Relaxed crystal structures

HfTaAlC (P-6m2), relaxed in r2SCAN+rVV10:
{"group": "P-6m2", "cell": {"a": 3.148, "c": 14.122}, "sites": [["Hf", "2g", 0, 0, 0.3345], ["Ta", "2h", "1/3", "2/3", 0.1554], ["Al", "1a", 0, 0, 0], ["Al", "1d", "1/3", "2/3", 0.5], ["C", "2i", "2/3", "1/3", 0.2422]]}

Ta2Cu (I4/mcm), relaxed in r2SCAN+rVV10:
{"group": "I4/mcm", "cell": {"a": 6.276, "c": 4.785}, "sites": [["Ta", "8h", 0.1558, 0.6558, 0], ["Cu", "4a", 0, 0, 0.25]]}

TaV (Pm-3m), relaxed in r2SCAN+rVV10:
{"group": "Pm-3m", "cell": {"a": 3.166}, "sites": [["Ta", "1a", 0, 0, 0], ["V", "1b", 0.5, 0.5, 0.5]]}

Ta3Nb (P4/mmm), relaxed in r2SCAN+rVV10:
{"group": "P4/mmm", "cell": {"a": 3.292, "c": 6.595}, "sites": [["Ta", "1a", 0, 0, 0], ["Ta", "2h", 0.5, 0.5, 0.2512], ["Nb", "1b", 0, 0, 0.5]]}

HfTaSe4 (P3m1), relaxed in r2SCAN+rVV10:
{"group": "P3m1", "cell": {"a": 3.586, "c": 12.921}, "sites": [["Hf", "1a", 0, 0, 0], ["Se", "1b", "1/3", "2/3", 0.1259], ["Se", "1c", "2/3", "1/3", 0.8738], ["Ta", "1b", "1/3", "2/3", 0.5005], ["Se", "1a", 0, 0, 0.3745], ["Se", "1a", 0, 0, 0.6263]]}
